Relaxed surfaces of NTi2KO2 (P63/mmc)

Miller indices refer to the conventional cell with roughly a = 3.1 Å, c = 17.2 Å. A slab's termination, or an adsorbate's site, needn't be the most stable one. Unless it was free, the lattice is the bulk crystal's, which may come from another functional.

A (0001) slab (4 K, 4 N, 8 O and 8 Ti atoms), relaxed in RPBE:
24
Lattice="3.0812 0 0 0 5.3368 0 0 0 32.8765" pbc="T T F"
K 0 5.322 7.857
O 1.541 0.874 9.807
O 0 3.575 9.84
Ti 0 1.803 10.889
Ti 1.541 4.428 10.935
N 0 0.008 12.109
N 1.541 2.662 12.105
Ti 1.541 0.898 13.276
Ti 0 3.555 13.282
O 0 1.779 14.437
O 1.541 4.449 14.435
K 0 0.001 16.437
K 1.541 2.669 16.44
O 0 1.781 18.441
O 1.541 4.447 18.439
Ti 1.541 0.887 19.595
Ti 0 3.566 19.601
N 1.541 2.677 20.767
N 0 5.33 20.771
Ti 0 1.759 21.942
Ti 1.541 4.471 21.988
O 1.541 0.907 23.037
O 0 3.543 23.069
K 1.541 2.653 25.02

A (0001) slab with H added as an adsorbate (1 H, 8 K, 8 N, 16 O and 16 Ti atoms), relaxed in RPBE with the first 26 atoms held:
49
Lattice="3.0812 5.3368 0 -3.0812 5.3368 0 0 0 32.8765" pbc="T T F"
K 0 5.322 6.607
K 0 10.658 6.607
O 0 3.575 8.59
O -1.541 6.211 8.557
O 1.541 6.211 8.557
O 0 8.912 8.59
Ti 0 1.803 9.639
Ti 0 7.139 9.639
Ti -1.541 4.428 9.685
Ti 1.541 4.428 9.685
N 0 0.008 10.859
N 0 5.345 10.859
N -1.541 7.999 10.855
N 1.541 7.999 10.855
Ti 0 3.555 12.032
Ti -1.541 6.234 12.026
Ti 1.541 6.234 12.026
Ti 0 8.892 12.032
O 0 1.779 13.187
O -1.541 4.449 13.185
O 1.541 4.449 13.185
O 0 7.115 13.187
K 0 0.001 15.187
K -1.541 2.669 15.19
K 1.541 2.669 15.19
K 0 5.337 15.187
O 0.002 1.78 17.194
O -1.541 4.448 17.193
O 1.54 4.445 17.193
O -0.003 7.117 17.194
Ti 0.001 3.559 18.346
Ti -1.54 6.227 18.347
Ti -0.002 8.895 18.347
Ti 1.54 6.226 18.35
N 1.541 2.669 19.529
N 0.002 5.338 19.523
N 3.078 5.338 19.522
N 1.54 8.002 19.521
Ti -0.011 1.774 20.746
Ti -1.542 4.445 20.702
Ti 1.538 4.462 20.747
Ti 0.011 7.109 20.746
O 1.543 6.232 21.745
O -0.003 3.552 21.788
O -1.543 6.23 21.799
O 0.003 8.894 21.799
K -1.504 8.056 23.951
K -1.515 4.518 24.064
H 0.747 4.767 25.21

A (0001) slab with H added as an adsorbate (1 H, 8 K, 8 N, 16 O and 16 Ti atoms), relaxed in RPBE with the first 26 atoms held:
49
Lattice="3.0812 5.3368 0 -3.0812 5.3368 0 0 0 32.8765" pbc="T T F"
K 0 5.322 6.607
K 0 10.658 6.607
O 0 3.575 8.59
O -1.541 6.211 8.557
O 1.541 6.211 8.557
O 0 8.912 8.59
Ti 0 1.803 9.639
Ti 0 7.139 9.639
Ti -1.541 4.428 9.685
Ti 1.541 4.428 9.685
N 0 0.008 10.859
N 0 5.345 10.859
N -1.541 7.999 10.855
N 1.541 7.999 10.855
Ti 0 3.555 12.032
Ti -1.541 6.234 12.026
Ti 1.541 6.234 12.026
Ti 0 8.892 12.032
O 0 1.779 13.187
O -1.541 4.449 13.185
O 1.541 4.449 13.185
O 0 7.115 13.187
K 0 0.001 15.187
K -1.541 2.669 15.19
K 1.541 2.669 15.19
K 0 5.337 15.187
O -0.002 1.781 17.194
O -1.541 4.445 17.194
O 1.541 4.448 17.194
O 0.002 7.117 17.194
Ti 0 3.557 18.347
Ti 1.541 6.228 18.346
Ti 0 8.894 18.347
Ti -1.541 6.227 18.351
N -1.541 2.668 19.528
N -3.078 5.339 19.521
N -0.003 5.339 19.521
N -1.541 8.002 19.526
Ti 0.013 1.775 20.749
Ti 1.541 4.449 20.697
Ti -1.541 4.459 20.75
Ti -0.013 7.112 20.749
O -1.541 6.221 21.739
O -0.009 3.561 21.797
O 1.541 6.228 21.801
O 0.009 8.898 21.797
K 1.541 4.418 24.011
K 1.541 7.911 23.996
H -1.541 7.493 25.104

A (0001) slab (8 K, 8 N, 16 O and 16 Ti atoms), relaxed in RPBE with the first 26 atoms held:
48
Lattice="3.0812 5.3368 0 -3.0812 5.3368 0 0 0 32.8765" pbc="T T F"
K 0 5.322 6.607
K 0 10.658 6.607
O 0 3.575 8.59
O -1.541 6.211 8.557
O 1.541 6.211 8.557
O 0 8.912 8.59
Ti 0 1.803 9.639
Ti 0 7.139 9.639
Ti -1.541 4.428 9.685
Ti 1.541 4.428 9.685
N 0 0.008 10.859
N 0 5.345 10.859
N -1.541 7.999 10.855
N 1.541 7.999 10.855
Ti 0 3.555 12.032
Ti -1.541 6.234 12.026
Ti 1.541 6.234 12.026
Ti 0 8.892 12.032
O 0 1.779 13.187
O -1.541 4.449 13.185
O 1.541 4.449 13.185
O 0 7.115 13.187
K 0 0.001 15.187
K -1.541 2.669 15.19
K 1.541 2.669 15.19
K 0 5.337 15.187
O 0.003 1.782 17.191
O -1.54 4.449 17.19
O 1.541 4.446 17.191
O -0.002 7.119 17.191
Ti 0.002 3.559 18.346
Ti -1.54 6.23 18.346
Ti -0.001 8.895 18.345
Ti 1.541 6.228 18.35
N 1.541 2.67 19.527
N 0.004 5.34 19.515
N 3.078 5.341 19.515
N 1.541 8.003 19.515
Ti -0.017 1.771 20.729
Ti -1.541 4.448 20.671
Ti 1.541 4.469 20.727
Ti 0.018 7.108 20.728
O -0.002 3.561 21.811
O -1.54 6.226 21.811
O 1.541 6.228 21.771
O 0.004 8.898 21.811
K 1.542 2.673 23.774
K -1.539 4.452 23.871
